Relaxed structures from a DFT study of an O vacancy near the interface of amorphous ZrO2 on amorphous SiO2

They can include metastable forms and reference structures, such as a clean host or a free molecule. Learned potentials proposed many of the starting structures, and made any amorphous part.

A reaction's end (O149Si35Zr40), relaxed in r2SCAN:
224
Lattice="11 0 0 0 11 0 0 0 24.5741" pbc="T T T"
O 7.031 3.706 0.084
Zr 8.052 7.362 0.121
Si 7.993 2.389 0.199
Zr 3.293 10.783 0.235
O 0.754 8.729 0.516
O 1.224 3.288 0.557
O 7.031 1.268 0.936
Zr 4.328 7.596 0.913
O 9.304 2.815 1.09
Zr 10.617 4.651 1.18
O 6.247 8 1.231
O 1.609 0.302 1.268
Zr 10.788 10.387 1.337
O 9.04 8.742 1.395
O 8.719 5.877 1.519
Zr 7.253 10.089 1.489
O 3.979 0.878 1.891
O 9.019 0.151 2.031
O 3.359 9.247 1.954
Zr 2.243 2.143 2.101
O 0.639 5.918 2.32
O 4.177 3.364 2.525
O 3.456 6.689 2.508
Zr 5.673 1.954 2.739
O 0.2 1.524 2.965
O 7.384 3.032 3.018
O 0.211 9.153 3.001
O 5.838 10.777 2.964
Zr 9.258 1.917 3.15
Zr 7.875 5.02 3.231
O 9.821 4.154 3.256
Zr 1.687 7.693 3.27
O 7.52 9.083 3.306
O 1.618 3.556 3.448
Zr 9.349 8.27 3.421
Zr 3.733 10.459 3.561
Zr 3.956 5.046 3.722
O 5.947 5.476 3.716
O 2.57 1.036 3.974
O 8.173 0.599 4.41
Zr 0.371 5.041 4.394
O 8.368 6.644 4.389
O 10.94 7.157 4.48
O 2.733 8.788 4.591
O 5.353 1.678 4.677
O 2.198 6.008 4.662
Zr 6.718 10.054 4.896
Zr 1.135 2.016 5.046
O 9.996 2.346 5.236
O 9.215 9.109 5.337
O 4.717 10.16 5.289
O 3.869 3.85 5.393
O 7.629 4.399 5.539
O 6.175 8.136 5.562
O 0.286 0.161 5.653
O 4.452 6.285 5.676
Zr 6.523 6.165 5.837
O 1.251 3.89 5.889
Zr 9.222 0.357 6.124
O 10.174 5.335 6.109
Zr 9.834 7.351 6.305
Zr 4.163 8.363 6.273
Zr 4.449 2.142 6.42
O 2.397 1.567 6.714
Zr 9.084 3.632 6.671
Zr 2.774 5.157 6.677
O 7.314 10.631 6.775
O 8.072 6.796 7.158
O 0.493 8.109 7.2
Zr 0.925 10.164 7.229
O 8.415 1.821 7.254
O 2.822 9.634 7.483
O 4.876 0.503 7.646
O 5.938 2.807 7.678
O 3.263 6.957 7.683
O 9.892 10.345 7.827
O 3.428 3.658 8.003
O 5.123 8.73 8.046
O 0.053 3.033 8.142
O 1.243 5.536 8.079
O 5.863 5.771 8.122
Zr 6.791 0.923 8.306
O 8.821 4.229 8.611
Zr 1.868 2.249 8.665
O 1.003 0.406 8.81
Zr 1.65 7.44 8.886
Zr 7.809 6.044 9.067
Zr 4.03 10.317 9.124
Zr 5.122 3.953 9.344
Zr 10.86 4.644 9.356
O 9.82 6.524 9.351
Zr 4.886 7.297 9.455
O 3.403 1.3 9.648
O 6.093 10.456 9.738
O 8.427 1.105 9.757
O 3.185 8.443 9.827
O 0.426 8.938 9.775
Zr 10.159 10.768 9.833
O 6.927 7.59 9.937
O 3.915 5.611 10.172
O 5.939 2.234 10.257
O 6.876 4.625 10.298
O 1.393 3.531 10.441
O 1.105 6.237 10.575
Zr 8.008 2.913 10.685
O 9.08 9.271 10.811
O 9.837 3.777 11.045
Zr 10.43 7.633 11.061
Zr 7.064 9.355 11.142
O 10.884 0.969 11.198
O 5.118 8.335 11.44
O 3.873 10.602 11.429
Zr 4.248 1.724 11.539
Zr 2.63 4.975 11.632
O 8.93 6.633 12.049
Zr 0.22 2.657 12.092
O 7.321 10.892 12.335
Si 4.18 9.307 12.353
O 2.435 2.091 12.519
O 7.961 2.406 12.576
O 0.411 7.747 12.742
O 5.49 1.662 13.067
Si 7.043 1.214 13.21
O 0.981 4.381 13.216
O 3.545 5.819 13.191
O 7.251 8.21 13.168
O 2.929 8.67 13.162
Si 8.381 7.05 13.487
O 5.198 9.747 13.578
O 0.362 1.841 13.931
Si 1.927 1.497 13.986
O 2.179 10.927 14.073
Si 0.074 7.619 14.304
Si 6.153 8.681 14.324
O 7.704 5.864 14.35
O 9.466 7.804 14.439
O 9.653 4.189 14.497
Si 2.329 9.394 14.497
Si 4.348 6.024 14.572
O 5.354 7.318 14.606
Si 0.243 4.622 14.669
O 7.451 0.934 14.751
O 5.11 4.609 14.829
O 0.448 6.199 14.955
O 0.93 8.785 15.018
O 2.808 2.245 15.093
Si 8.397 4.788 15.354
O 7.03 9.405 15.48
O 3.365 9.282 15.732
O 3.485 6.275 15.944
Si 7.654 10.869 15.929
O 7.243 3.815 15.98
O 0.695 3.89 16.039
Si 5.623 3.908 16.199
O 9.201 10.916 16.439
O 4.956 2.454 16.499
Si 3.398 2.021 16.579
O 9.106 5.52 16.605
O 3.08 0.517 17.044
O 0.298 1.438 17.062
O 6.83 0.305 17.243
Si 3.349 9.946 17.203
Si 0.892 2.949 17.331
O 5.077 4.825 17.443
Si 4.212 6.211 17.401
O 2.496 2.919 17.586
O 5.334 7.355 17.641
Si 9.99 0.663 17.652
O 4.767 9.851 17.888
Si 8.941 5.746 18.185
O 2.36 9.106 18.164
O 9.134 1.817 18.439
Si 6.159 10.401 18.381
O 3.101 6.514 18.542
O 7.641 6.589 18.476
O 0.161 3.466 18.69
O 10.223 6.557 18.713
O 7.011 9.07 18.747
Si 6.443 7.553 18.804
O 10.337 10.574 18.804
O 8.717 4.351 18.958
Si 2.596 7.909 19.24
Si 9.68 3.108 19.269
O 5.949 0.287 19.696
O 1.215 7.633 19.963
Si 10.678 7.24 20.094
O 5.893 7.155 20.278
Si 9.858 10.206 20.313
O 3.638 8.406 20.395
O 9.855 8.597 20.445
O 8.379 10.758 20.653
Si 6.979 0.516 20.902
O 9.651 2.871 20.884
O 7.179 2.101 21.027
O 10.484 6.162 21.298
Si 4.704 7.572 21.294
O 10.874 10.919 21.359
Si 8.34 2.862 21.846
O 3.923 6.286 21.89
O 7.794 4.335 22.213
O 6.273 10.974 22.244
O 5.376 8.495 22.468
Si 0.402 0.35 22.817
O 0.981 1.882 22.796
O 1.049 7.503 22.806
O 5.184 4.228 22.875
Si 10.674 6.588 22.853
O 2.577 4.12 22.954
Si 3.856 5.149 23.061
O 1.692 10.291 23.128
Si 6.11 9.727 23.228
O 8.534 2.064 23.261
O 9.433 7.479 23.318
Si 6.671 4.632 23.357
Si 1.97 2.811 23.707
Si 1.575 8.695 23.729
O 6.752 6.168 23.764
O 10.766 5.359 23.913
O 10.408 0.063 24.031
O 7.499 9.353 23.973
O 3.163 8.645 24.068
O 3.114 1.806 24.277
O 3.891 5.925 24.474
O 5.262 10.228 24.541

A reaction's end (H2O149Si35Zr40), relaxed in HSE06:
226
Lattice="11 0 0 0 11 0 0 0 24.5741" pbc="T T T"
O 7.022 3.7 0.091
Zr 8.04 7.372 0.148
Si 7.987 2.391 0.214
Zr 3.307 10.784 0.269
O 0.745 8.761 0.537
O 1.206 3.288 0.588
Zr 4.321 7.602 0.939
O 7.03 1.274 0.958
O 9.29 2.825 1.109
Zr 10.605 4.655 1.194
O 6.229 8.019 1.232
O 1.629 0.284 1.309
O 9.019 8.747 1.415
Zr 10.8 10.406 1.379
Zr 7.256 10.099 1.503
O 8.716 5.888 1.558
O 3.983 0.895 1.925
O 9.011 0.151 2.033
O 3.419 9.28 1.954
Zr 2.229 2.122 2.12
O 0.65 5.878 2.339
O 3.447 6.7 2.529
O 4.172 3.383 2.574
Zr 5.661 1.967 2.767
O 0.17 1.462 2.958
O 7.375 3.033 3.041
O 0.2 9.121 3.009
O 5.85 10.796 2.98
Zr 9.253 1.905 3.152
O 9.815 4.143 3.265
Zr 7.889 5.007 3.26
Zr 1.67 7.668 3.311
O 7.52 9.094 3.317
Zr 9.337 8.266 3.429
O 1.561 3.49 3.472
Zr 3.739 10.468 3.57
Zr 3.993 5.074 3.746
O 5.967 5.497 3.732
O 2.545 1.016 3.982
O 8.186 0.591 4.42
Zr 0.382 5.006 4.391
O 8.364 6.652 4.402
O 10.936 7.127 4.468
O 2.745 8.778 4.575
O 5.32 1.68 4.689
O 2.2 5.987 4.668
Zr 6.719 10.056 4.896
Zr 1.137 1.998 5.069
O 10.006 2.336 5.235
O 9.236 9.09 5.336
O 4.723 10.144 5.279
O 3.889 3.874 5.407
O 7.635 4.415 5.538
O 6.179 8.147 5.578
O 0.293 0.162 5.711
O 4.463 6.302 5.672
Zr 6.534 6.19 5.834
O 1.268 3.884 5.89
Zr 9.227 0.358 6.129
O 10.181 5.314 6.087
Zr 9.836 7.325 6.282
Zr 4.163 8.371 6.274
Zr 4.447 2.161 6.434
O 2.416 1.599 6.723
Zr 9.081 3.631 6.655
Zr 2.771 5.155 6.672
O 7.32 10.642 6.762
O 8.415 1.824 7.236
O 8.089 6.783 7.154
O 0.475 8.089 7.194
Zr 0.893 10.139 7.279
O 2.803 9.636 7.49
O 4.883 0.511 7.651
O 5.94 2.8 7.686
O 3.256 6.958 7.66
O 9.866 10.352 7.837
O 3.439 3.664 8
O 5.113 8.731 8.038
O 1.252 5.537 8.087
O 5.87 5.777 8.122
O 0.076 3.04 8.151
Zr 6.797 0.915 8.288
O 8.843 4.245 8.572
Zr 1.885 2.248 8.671
O 0.963 0.433 8.805
Zr 1.664 7.441 8.868
Zr 7.814 6.029 9.055
Zr 4.046 10.314 9.123
Zr 5.12 3.953 9.325
Zr 10.857 4.633 9.345
O 9.818 6.499 9.375
Zr 4.896 7.298 9.439
O 3.375 1.262 9.649
O 8.415 1.118 9.741
O 0.435 8.938 9.731
O 6.117 10.456 9.724
O 3.196 8.436 9.806
Zr 10.141 10.785 9.83
O 6.927 7.568 9.923
O 3.934 5.627 10.174
O 5.919 2.256 10.269
O 6.894 4.609 10.272
O 1.38 3.547 10.445
O 1.127 6.25 10.567
Zr 7.993 2.895 10.698
O 9.086 9.246 10.747
O 9.828 3.737 11.023
Zr 10.434 7.645 11.033
Zr 7.074 9.332 11.113
O 10.859 0.966 11.202
O 5.128 8.351 11.403
O 3.91 10.617 11.411
Zr 4.259 1.742 11.537
Zr 2.601 5.009 11.584
O 8.969 6.626 12.04
Zr 0.233 2.654 12.07
H 4.733 3.772 12.223
Si 4.204 9.322 12.335
O 7.473 10.81 12.319
O 2.448 2.108 12.512
O 7.89 2.374 12.563
O 0.408 7.771 12.711
H 4.977 3.425 12.877
O 5.508 1.386 13.054
O 7.254 8.166 13.134
O 2.951 8.697 13.147
Si 7.079 1.101 13.191
O 0.951 4.378 13.194
O 3.512 5.822 13.181
Si 8.405 7.038 13.469
O 5.238 9.712 13.555
O 0.369 1.851 13.905
Si 1.929 1.504 13.972
O 2.167 10.934 14.049
O 7.72 5.862 14.337
Si 0.082 7.624 14.272
Si 6.175 8.64 14.3
O 9.476 7.809 14.416
O 9.642 4.185 14.52
Si 2.336 9.409 14.48
Si 4.321 6.026 14.557
O 5.354 7.293 14.588
O 7.533 0.867 14.727
Si 0.231 4.62 14.655
O 5.078 4.607 14.826
O 0.441 6.199 14.918
O 0.946 8.777 14.992
O 2.808 2.23 15.092
Si 8.39 4.798 15.364
O 7.061 9.351 15.455
O 3.356 9.315 15.729
O 3.478 6.289 15.936
Si 7.681 10.812 15.917
O 7.22 3.836 15.976
O 0.696 3.898 16.026
Si 5.604 3.918 16.201
O 4.939 2.467 16.503
O 9.207 10.864 16.487
Si 3.384 2.022 16.584
O 9.08 5.537 16.619
O 0.277 1.448 17.047
O 3.075 0.525 17.066
O 6.808 0.262 17.191
Si 3.337 9.954 17.21
Si 0.874 2.955 17.319
O 5.057 4.834 17.436
Si 4.201 6.222 17.392
O 2.476 2.922 17.579
O 5.327 7.354 17.644
Si 9.997 0.656 17.668
O 4.746 9.85 17.912
Si 8.918 5.744 18.202
O 2.349 9.104 18.163
O 9.129 1.806 18.443
Si 6.154 10.394 18.363
O 3.092 6.521 18.531
O 7.615 6.574 18.505
O 0.142 3.465 18.679
O 10.19 6.555 18.747
O 6.997 9.065 18.744
Si 6.426 7.552 18.813
O 10.388 10.604 18.838
O 8.702 4.338 18.95
Si 2.586 7.907 19.238
Si 9.667 3.102 19.267
O 5.985 0.31 19.66
O 1.209 7.612 19.955
Si 10.671 7.244 20.115
O 5.872 7.168 20.286
Si 9.887 10.222 20.334
O 3.616 8.397 20.404
O 9.877 8.615 20.458
O 8.403 10.77 20.64
Si 6.995 0.509 20.884
O 9.637 2.874 20.883
O 7.177 2.09 21.049
O 10.482 6.186 21.332
Si 4.685 7.573 21.305
O 10.88 10.924 21.406
Si 8.336 2.858 21.858
O 3.914 6.284 21.903
O 7.787 4.328 22.223
O 6.285 10.931 22.203
O 5.356 8.486 22.485
O 1.002 1.892 22.818
O 1.034 7.536 22.835
Si 0.422 0.363 22.854
O 5.186 4.243 22.888
Si 10.668 6.612 22.886
O 2.587 4.124 23.001
Si 3.861 5.159 23.083
Si 6.105 9.723 23.225
O 1.712 10.308 23.161
O 8.535 2.072 23.278
Si 6.675 4.631 23.37
O 9.419 7.484 23.355
Si 1.97 2.82 23.748
O 6.776 6.159 23.791
Si 1.572 8.718 23.76
O 10.768 5.386 23.948
O 7.481 9.349 23.992
O 10.443 0.088 24.078
O 3.155 8.652 24.111
O 3.097 1.818 24.348
O 3.909 5.944 24.487
O 5.257 10.272 24.512

A reaction's end (H2O149Si35Zr40), relaxed in HSE06:
226
Lattice="11 0 0 0 11 0 0 0 24.5741" pbc="T T T"
O 7.003 3.689 0.086
Zr 8.016 7.372 0.134
Si 7.974 2.387 0.198
Zr 3.253 10.791 0.284
O 0.679 8.74 0.478
O 1.148 3.297 0.577
Zr 4.289 7.619 0.935
O 7.021 1.278 0.967
O 9.276 2.826 1.088
Zr 10.574 4.694 1.205
O 6.201 8.029 1.213
O 1.556 0.299 1.308
Zr 10.753 10.359 1.306
O 9.007 8.742 1.415
Zr 7.256 10.105 1.517
O 8.677 5.896 1.55
O 3.947 0.906 1.918
O 9.023 0.163 2.03
O 3.377 9.299 1.977
Zr 2.2 2.155 2.107
O 0.604 5.937 2.35
O 4.182 3.406 2.527
O 3.434 6.725 2.538
Zr 5.656 1.983 2.701
O 0.18 1.591 3.006
O 7.362 3.054 3.043
O 0.199 9.135 2.983
O 5.84 10.795 2.964
Zr 9.237 1.939 3.149
O 9.802 4.178 3.262
Zr 7.855 5.042 3.28
Zr 1.689 7.722 3.346
O 7.523 9.099 3.321
O 1.608 3.583 3.435
Zr 9.349 8.283 3.456
Zr 3.744 10.505 3.588
Zr 3.973 5.072 3.726
O 5.938 5.522 3.737
O 2.545 1.06 3.989
O 8.189 0.611 4.415
Zr 0.372 5.068 4.389
O 8.371 6.675 4.414
O 10.958 7.187 4.523
O 5.286 1.666 4.618
O 2.741 8.836 4.611
O 2.21 6.026 4.683
Zr 6.732 10.068 4.9
Zr 1.088 2.054 5.015
O 9.957 2.394 5.246
O 4.734 10.173 5.306
O 3.857 3.874 5.381
O 9.212 9.102 5.36
O 7.613 4.46 5.533
O 0.241 0.219 5.626
O 6.19 8.17 5.614
O 4.471 6.32 5.741
O 1.257 3.903 5.865
Zr 6.548 6.222 5.912
O 10.159 5.359 6.076
Zr 9.203 0.414 6.154
Zr 4.403 2.131 6.341
Zr 9.837 7.38 6.346
Zr 4.19 8.407 6.341
O 2.342 1.521 6.721
Zr 9.06 3.701 6.651
Zr 2.786 5.19 6.667
O 7.332 10.673 6.749
O 8.098 6.818 7.232
O 0.463 8.277 7.213
Zr 0.967 10.341 7.222
O 8.411 1.89 7.278
O 5.911 2.865 7.472
O 2.79 9.617 7.539
O 4.835 0.581 7.685
O 3.313 6.942 7.769
O 9.964 10.444 7.847
O 1.193 5.672 7.92
O 3.436 3.687 7.996
O 0.128 3.079 8.139
O 5.087 8.768 8.091
O 5.907 5.762 8.181
Zr 6.788 0.986 8.296
O 8.902 4.345 8.572
Zr 1.919 2.285 8.652
Zr 1.635 7.561 8.783
O 1.029 0.45 8.903
Zr 5.305 3.946 9.159
Zr 7.876 6.126 9.236
Zr 4.076 10.373 9.184
Zr 10.931 4.71 9.268
O 9.894 6.645 9.31
Zr 4.794 7.304 9.536
O 8.497 1.02 9.724
O 3.393 1.373 9.743
O 6.127 10.489 9.663
O 3.152 8.514 9.849
O 6.215 2.252 9.919
O 6.817 7.648 9.915
O 0.435 8.932 9.943
Zr 10.183 10.766 9.886
O 6.962 4.602 10.278
O 1.491 3.551 10.416
O 3.899 5.694 10.392
O 1.086 6.263 10.373
Zr 8.108 2.864 10.614
H 4.298 3.476 10.687
O 9.088 9.234 10.824
O 9.938 3.794 10.959
Zr 10.486 7.587 11.087
Zr 7.069 9.405 11.057
O 10.72 0.985 11.337
O 5.08 8.452 11.471
O 4.051 10.761 11.459
O 8.71 6.486 11.587
Zr 3.985 1.905 11.674
Zr 0.342 2.712 11.948
Zr 2.44 5.47 11.881
O 7.234 10.881 12.323
H 3.365 3.759 12.353
Si 4.22 9.473 12.411
O 7.929 2.397 12.48
O 2.182 1.621 12.627
O 0.915 7.025 12.585
O 5.458 1.75 12.954
O 7.274 8.149 13.024
Si 6.99 1.244 13.141
O 0.976 4.371 13.148
Si 8.367 6.923 13.094
O 2.806 9.105 13.106
O 3.477 6.247 13.38
O 9.755 7.677 13.541
O 5.225 9.714 13.689
O 0.292 2.318 14.111
O 7.867 5.838 14.148
Si 0.247 7.162 14.058
Si 1.626 1.39 14.153
Si 6.302 8.672 14.276
O 1.257 10.847 14.357
Si 2.047 9.451 14.499
O 7.418 0.982 14.688
O 9.526 3.956 14.698
Si 0.167 4.174 14.662
Si 4.376 6.205 14.704
O 5.553 7.336 14.739
O 4.978 4.704 14.845
O 0.177 5.847 14.918
O 0.943 8.351 14.865
O 2.757 1.86 15.176
O 7.3 9.402 15.316
Si 8.359 4.847 15.354
O 3.109 9.529 15.695
Si 7.76 10.9 15.822
O 7.147 3.94 15.942
O 3.593 6.485 16.108
O 0.707 3.814 16.163
Si 5.543 3.933 16.158
O 9.307 10.992 16.325
O 4.961 2.436 16.353
Si 3.455 1.931 16.635
O 8.858 5.784 16.582
O 0.43 1.346 17.125
O 6.934 0.203 17.17
Si 3.422 9.932 17.214
O 3.329 0.519 17.378
Si 0.979 2.869 17.427
O 4.965 4.708 17.471
Si 4.298 6.186 17.541
Si 10.064 0.615 17.623
O 2.587 2.899 17.594
O 4.943 9.605 17.552
O 5.574 7.123 17.813
Si 9.006 5.764 18.186
O 2.505 9.093 18.233
Si 6.224 10.256 18.246
O 9.207 1.749 18.417
O 8.863 4.263 18.725
O 3.222 6.524 18.694
O 10.36 6.495 18.67
O 7.103 8.989 18.737
O 0.279 3.31 18.824
O 10.339 10.486 18.752
O 7.845 6.531 18.944
Si 6.59 7.478 19
Si 9.732 3.038 19.252
Si 2.667 7.916 19.336
O 5.93 0.148 19.552
O 1.254 7.639 19.984
Si 10.722 7.208 20.075
Si 9.857 10.163 20.273
O 9.882 8.557 20.408
O 5.943 7.232 20.457
O 3.661 8.436 20.517
O 8.369 10.705 20.578
Si 6.931 0.397 20.792
O 9.541 2.857 20.857
O 7.101 1.981 20.984
O 10.49 6.161 21.298
O 10.842 10.91 21.335
Si 4.697 7.57 21.418
Si 8.227 2.79 21.809
O 3.892 6.262 21.922
O 6.219 10.812 22.108
O 7.659 4.255 22.16
O 5.314 8.417 22.666
Si 0.376 0.35 22.794
O 0.954 1.883 22.79
O 1.009 7.528 22.799
O 5.119 4.217 22.946
Si 10.635 6.61 22.855
O 2.524 4.127 23.003
Si 3.804 5.148 23.111
O 1.669 10.303 23.117
O 8.456 2.038 23.245
O 9.376 7.482 23.31
Si 6.071 9.725 23.261
Si 6.626 4.605 23.365
Si 1.903 2.817 23.739
Si 1.534 8.718 23.719
O 6.776 6.132 23.775
O 10.728 5.406 23.944
O 10.391 0.068 24.012
O 7.464 9.389 24.016
O 3.103 8.674 24.127
O 3.032 1.825 24.354
O 3.851 5.954 24.504
O 5.216 10.335 24.507

A reaction's end (O149Si35Zr40), relaxed in HSE06:
224
Lattice="11 0 0 0 11 0 0 0 24.5741" pbc="T T T"
O 7.021 3.698 0.092
Zr 8.039 7.371 0.145
Si 7.988 2.39 0.213
Zr 3.301 10.782 0.267
O 0.742 8.753 0.523
O 1.204 3.288 0.582
Zr 4.32 7.602 0.935
O 7.033 1.272 0.958
O 9.292 2.825 1.108
Zr 10.605 4.657 1.19
O 6.228 8.019 1.232
O 1.618 0.286 1.302
O 9.019 8.746 1.413
Zr 10.795 10.393 1.357
Zr 7.256 10.099 1.504
O 8.716 5.885 1.553
O 3.979 0.892 1.921
O 9.018 0.15 2.029
O 3.409 9.277 1.953
Zr 2.228 2.124 2.115
O 0.649 5.882 2.335
O 3.449 6.7 2.526
O 4.175 3.381 2.568
Zr 5.662 1.966 2.764
O 0.177 1.485 2.968
O 7.377 3.032 3.04
O 0.203 9.121 2.999
O 5.848 10.796 2.978
Zr 9.255 1.906 3.15
O 9.817 4.146 3.264
Zr 7.889 5.006 3.256
Zr 1.672 7.669 3.304
O 7.523 9.099 3.318
Zr 9.34 8.271 3.43
O 1.577 3.503 3.467
Zr 3.737 10.468 3.567
Zr 3.988 5.07 3.742
O 5.966 5.494 3.73
O 2.545 1.016 3.977
O 8.188 0.592 4.417
Zr 0.385 5.011 4.387
O 8.363 6.654 4.398
O 10.937 7.131 4.466
O 2.741 8.779 4.574
O 5.32 1.681 4.686
O 2.203 5.991 4.667
Zr 6.718 10.059 4.897
Zr 1.134 2.002 5.059
O 10.002 2.34 5.239
O 9.241 9.09 5.337
O 4.722 10.14 5.274
O 3.888 3.876 5.405
O 7.635 4.416 5.537
O 6.18 8.148 5.575
O 0.289 0.167 5.702
O 4.466 6.3 5.674
Zr 6.536 6.191 5.825
O 1.267 3.884 5.887
Zr 9.222 0.367 6.131
O 10.181 5.316 6.082
Zr 9.836 7.324 6.281
Zr 4.161 8.366 6.267
Zr 4.448 2.168 6.433
O 2.416 1.601 6.713
Zr 9.082 3.637 6.657
Zr 2.772 5.154 6.675
O 7.319 10.649 6.76
O 8.412 1.832 7.243
O 8.089 6.779 7.154
O 0.473 8.088 7.197
Zr 0.892 10.134 7.26
O 2.804 9.636 7.476
O 4.881 0.513 7.638
O 5.937 2.809 7.684
O 3.251 6.957 7.661
O 9.871 10.354 7.833
O 3.44 3.665 8.006
O 5.108 8.727 8.033
O 1.246 5.537 8.078
O 5.867 5.778 8.135
O 0.076 3.041 8.154
Zr 6.789 0.927 8.294
O 8.848 4.25 8.576
Zr 1.874 2.244 8.652
O 0.979 0.418 8.795
Zr 1.658 7.434 8.875
Zr 7.815 6.034 9.057
Zr 4.038 10.31 9.101
Zr 5.135 3.959 9.341
Zr 10.869 4.642 9.354
O 9.815 6.504 9.379
Zr 4.894 7.299 9.441
O 3.386 1.274 9.638
O 8.418 1.107 9.742
O 0.426 8.935 9.738
O 6.102 10.448 9.707
O 3.196 8.436 9.803
Zr 10.15 10.778 9.827
O 6.925 7.579 9.92
O 5.93 2.235 10.244
O 3.939 5.616 10.17
O 6.903 4.602 10.271
O 1.404 3.54 10.438
O 1.118 6.247 10.559
Zr 8.009 2.893 10.687
O 9.084 9.272 10.786
O 9.843 3.736 11.019
Zr 10.434 7.643 11.042
Zr 7.068 9.348 11.108
O 10.868 0.97 11.185
O 5.13 8.345 11.417
O 3.892 10.598 11.408
Zr 4.246 1.716 11.512
Zr 2.647 4.979 11.605
O 8.953 6.644 12.042
Zr 0.248 2.649 12.068
Si 4.192 9.31 12.339
O 7.312 10.873 12.301
O 2.445 2.079 12.507
O 7.936 2.385 12.558
O 0.407 7.764 12.718
O 5.479 1.63 13.035
O 7.26 8.206 13.14
Si 7.029 1.186 13.186
O 0.964 4.367 13.201
O 3.541 5.799 13.177
O 2.946 8.676 13.154
Si 8.396 7.058 13.474
O 5.206 9.738 13.568
O 0.368 1.834 13.899
Si 1.928 1.488 13.972
O 2.177 10.92 14.056
O 7.717 5.876 14.337
Si 0.08 7.621 14.278
Si 6.163 8.668 14.298
O 9.475 7.815 14.422
O 9.643 4.194 14.518
Si 2.338 9.395 14.489
Si 4.35 6.019 14.552
O 5.359 7.307 14.569
O 7.452 0.901 14.721
Si 0.235 4.618 14.656
O 5.106 4.607 14.818
O 0.444 6.197 14.921
O 0.943 8.774 15
O 2.798 2.225 15.091
Si 8.39 4.808 15.36
O 7.042 9.381 15.455
O 3.355 9.299 15.739
O 3.501 6.287 15.928
Si 7.647 10.849 15.911
O 7.233 3.834 15.975
O 0.692 3.896 16.029
Si 5.615 3.913 16.191
O 4.941 2.465 16.491
O 9.18 10.912 16.455
Si 3.388 2.021 16.577
O 9.075 5.554 16.614
O 0.275 1.447 17.045
O 3.085 0.522 17.06
O 6.788 0.281 17.201
Si 3.336 9.95 17.214
Si 0.878 2.95 17.32
O 5.068 4.827 17.431
Si 4.221 6.22 17.386
O 2.479 2.917 17.577
O 5.357 7.345 17.632
Si 9.982 0.668 17.653
O 4.744 9.837 17.92
Si 8.932 5.752 18.199
O 2.344 9.111 18.172
O 9.125 1.815 18.442
Si 6.147 10.397 18.368
O 3.114 6.532 18.523
O 7.645 6.592 18.533
O 0.151 3.459 18.683
O 10.216 6.55 18.735
O 7.003 9.074 18.74
Si 6.44 7.558 18.813
O 10.359 10.597 18.812
O 8.713 4.344 18.944
Si 2.594 7.908 19.239
Si 9.672 3.106 19.267
O 5.977 0.305 19.67
O 1.222 7.598 19.96
Si 10.681 7.24 20.108
O 5.874 7.176 20.282
Si 9.883 10.22 20.318
O 3.62 8.402 20.407
O 9.888 8.614 20.445
O 8.4 10.763 20.642
Si 6.995 0.507 20.888
O 9.637 2.878 20.883
O 7.18 2.088 21.047
O 10.477 6.184 21.326
Si 4.689 7.575 21.304
O 10.884 10.927 21.382
Si 8.337 2.858 21.858
O 3.919 6.283 21.899
O 7.785 4.327 22.223
O 6.287 10.934 22.21
O 5.36 8.486 22.487
Si 0.421 0.359 22.836
O 1.002 1.889 22.81
O 1.034 7.53 22.825
O 5.185 4.24 22.889
Si 10.665 6.61 22.879
O 2.586 4.123 22.997
Si 3.86 5.158 23.079
O 1.711 10.303 23.147
Si 6.104 9.724 23.228
O 8.536 2.072 23.277
Si 6.673 4.629 23.371
O 9.417 7.483 23.351
Si 1.968 2.818 23.742
Si 1.573 8.714 23.747
O 6.773 6.157 23.793
O 10.766 5.385 23.943
O 7.481 9.35 23.995
O 10.439 0.079 24.057
O 3.154 8.651 24.105
O 3.094 1.816 24.344
O 3.905 5.945 24.483
O 5.252 10.269 24.514
